Relaxed structures from a DFT study of SiN adsorbed on Rh(211)

They can include metastable forms and reference structures, such as a clean host or a free molecule. Learned potentials proposed many of the starting structures, and made any amorphous part.

A slab (NRh72Si), relaxed in rev-vdW-DF2 with the first 36 atoms held:
74
Lattice="10.4379 0 0 -2.0876 10.227 0 0 0 22.5" pbc="T T F"
Rh 9.394 0.852 6
Rh 7.307 2.557 6
Rh 5.219 4.261 6
Rh 3.131 5.966 6
Rh 1.044 7.67 6
Rh -1.044 9.375 6
Rh 3.479 0 6.778
Rh 1.392 1.704 6.778
Rh -0.696 3.409 6.778
Rh 7.654 5.114 6.778
Rh 5.567 6.818 6.778
Rh 3.479 8.523 6.778
Rh 5.915 0.852 7.556
Rh 3.827 2.557 7.556
Rh 1.74 4.261 7.556
Rh -0.348 5.966 7.556
Rh 8.002 7.67 7.556
Rh 5.915 9.375 7.556
Rh 0 0 8.334
Rh 8.35 1.704 8.334
Rh 6.263 3.409 8.334
Rh 4.175 5.114 8.334
Rh 2.088 6.818 8.334
Rh 0 8.523 8.334
Rh 2.436 0.852 9.112
Rh 0.348 2.557 9.112
Rh 8.698 4.261 9.112
Rh 6.611 5.966 9.112
Rh 4.523 7.67 9.112
Rh 2.436 9.375 9.112
Rh 6.959 0 9.89
Rh 4.871 1.704 9.89
Rh 2.783 3.409 9.89
Rh 0.696 5.114 9.89
Rh -1.392 6.818 9.89
Rh 6.959 8.523 9.89
Rh 7.304 2.529 10.629
Rh 5.211 4.251 10.647
Rh 3.105 5.957 10.629
Rh -1.048 9.37 10.645
Rh 9.385 0.835 10.652
Rh 1.029 7.658 10.652
Rh 1.374 1.683 11.399
Rh 9.723 3.384 11.403
Rh 7.631 5.09 11.413
Rh 5.549 6.79 11.413
Rh 3.459 8.498 11.403
Rh 1.375 10.205 11.399
Rh 5.899 0.862 12.196
Rh 3.82 2.548 12.181
Rh 1.752 4.247 12.196
Rh -0.352 5.967 12.178
Rh 7.996 7.663 12.179
Rh 5.917 9.371 12.178
Rh 0 0.001 13.043
Rh 8.353 1.696 13.021
Rh 6.304 3.372 13.007
Rh 4.131 5.146 13.007
Rh 2.079 6.819 13.021
Rh 0.001 8.523 13.043
Rh 2.405 0.814 13.683
Rh 0.351 2.543 13.698
Rh 8.722 4.255 13.71
Rh 4.512 7.692 13.71
Rh 2.421 9.375 13.698
Rh 6.626 5.985 13.832
Rh 0.672 5.071 14.417
Rh 9.051 6.787 14.421
Rh 6.927 8.521 14.421
Rh 4.834 10.195 14.417
Rh 4.895 1.658 14.535
Rh 2.733 3.423 14.535
Si 5.321 4.387 14.897
N 4.317 3.156 15.655

A slab (NRh72Si), relaxed in rev-vdW-DF2 with the first 36 atoms held:
74
Lattice="10.4379 0 0 -2.0876 10.227 0 0 0 22.5" pbc="T T F"
Rh 9.394 0.852 6
Rh 7.307 2.557 6
Rh 5.219 4.261 6
Rh 3.131 5.966 6
Rh 1.044 7.67 6
Rh -1.044 9.375 6
Rh 3.479 0 6.778
Rh 1.392 1.704 6.778
Rh -0.696 3.409 6.778
Rh 7.654 5.114 6.778
Rh 5.567 6.818 6.778
Rh 3.479 8.523 6.778
Rh 5.915 0.852 7.556
Rh 3.827 2.557 7.556
Rh 1.74 4.261 7.556
Rh -0.348 5.966 7.556
Rh 8.002 7.67 7.556
Rh 5.915 9.375 7.556
Rh 0 0 8.334
Rh 8.35 1.704 8.334
Rh 6.263 3.409 8.334
Rh 4.175 5.114 8.334
Rh 2.088 6.818 8.334
Rh 0 8.523 8.334
Rh 2.436 0.852 9.112
Rh 0.348 2.557 9.112
Rh 8.698 4.261 9.112
Rh 6.611 5.966 9.112
Rh 4.523 7.67 9.112
Rh 2.436 9.375 9.112
Rh 6.959 0 9.89
Rh 4.871 1.704 9.89
Rh 2.783 3.409 9.89
Rh 0.696 5.114 9.89
Rh -1.392 6.818 9.89
Rh 6.959 8.523 9.89
Rh 9.389 0.838 10.645
Rh 7.307 2.534 10.633
Rh 5.207 4.249 10.647
Rh 3.114 5.953 10.643
Rh 1.034 7.66 10.649
Rh -1.048 9.368 10.647
Rh 1.37 1.685 11.408
Rh 9.711 3.397 11.431
Rh 7.647 5.104 11.377
Rh 5.55 6.786 11.408
Rh 3.458 8.498 11.397
Rh 1.37 10.205 11.4
Rh 5.906 0.841 12.177
Rh 3.818 2.552 12.189
Rh 1.742 4.258 12.191
Rh -0.359 5.953 12.185
Rh 8.006 7.666 12.173
Rh 5.916 9.371 12.169
Rh 8.368 1.663 13.011
Rh 6.293 3.372 12.976
Rh 2.076 6.812 13.039
Rh -0.001 8.523 13.028
Rh -2.08 10.221 13.036
Rh 4.151 5.147 13.062
Rh 2.419 0.842 13.711
Rh 0.327 2.543 13.706
Rh 4.505 7.69 13.707
Rh 2.415 9.332 13.689
Rh 8.682 4.246 13.837
Rh 6.595 6.04 13.795
Rh 4.835 1.621 14.449
Rh 0.659 5.071 14.423
Rh -1.363 6.851 14.428
Rh 6.926 8.523 14.417
Rh 4.831 10.19 14.413
Rh 2.735 3.379 14.483
N 6.864 4.332 14.72
Si 5.062 3.942 14.974
